Trigonal Ti2Nb2Ru from first principles

Ti2Nb2Ru was derived from Ti4Ru (R-3m; itself a constructed crystal) by replacing 50% of the Ti by Nb in an ordered pattern.

How was it computed?
r2SCAN: meta-GGA DFT (our DFT code), gave the structure
HSE06: hybrid DFT (our DFT code), relaxed for itself
PBEsol: plane-wave DFT (our DFT code), relaxed for itself
PET-OMat-S: machine-learned potential, relaxed for itself

Computing times, on virtual CPUs of a shared AMD EPYC server
Method | k-points | One run
r2SCAN (our DFT code) | 10×10×10 | 48 s on 1 CPU
r2SCAN (VASP) | 10×10×10 | not given
PBEsol (our DFT code) | 10×10×10 | 31 s on 1 CPU
SCAN (VASP) | 10×10×10 | not given
MS0 (VASP) | 10×10×10 | not given
HISS (our DFT code) | 8×8×8 | 39 s on 4 CPUs
HSE06 (our DFT code) | 8×8×8 | 40 s on 4 CPUs
PET-OMat-S | n/a | under 1 s on 1 CPU
One run is the wall time to compute the 5-atom cell from scratch, at fixed geometry with those k-points, plus any analysis of its bands, orbitals and charges, which differs between methods.

HSE06 tends to make a metal's bands too wide and its moments too large, so a GGA is often nearer to measurement. The density of states is a broadened average over interpolated bands, and can be 20% or more from the value at the Fermi level itself.

Where are the atoms?
The crystal is trigonal (R-3m). Its primitive cell in POSCAR format:
Ti2Nb2Ru
1.0
2.3042 1.3303 4.4662
-2.3042 1.3303 4.4662
0 -2.6607 4.4662
Ti Nb Ru
2 2 1
Direct
0.1888 0.1888 0.1888
0.8112 0.8112 0.8112
0.4006 0.4006 0.4006
0.5994 0.5994 0.5994
0 0 0

What does the calculation predict?
Property | r2SCAN | HSE06 | PBEsol | PET-OMat-S
Formation energy (eV/atom) | −0.227 | −0.254 | −0.207 | −0.191
Volume per atom (Å³) | 16.43 | 16.33 | 15.96 | 16.68
Bulk modulus (GPa) | n/a | 178 | 177 | 157
Density of states within 0.4 eV of E_F (states/eV per atom) | 1.03 | 0.76 | 1.09 | n/a
Shear modulus (GPa) | n/a | 59 | 51 | 46
Debye temperature from elasticity (K) | n/a | 363 | 336 | 323

It has no band gap in r2SCAN, and the states at the Fermi level are mainly Ti d and Nb d. It has none in HISS or HSE06 either.

What is known of its stability?
At 0 K, r2SCAN finds no imaginary vibration at the zone centre.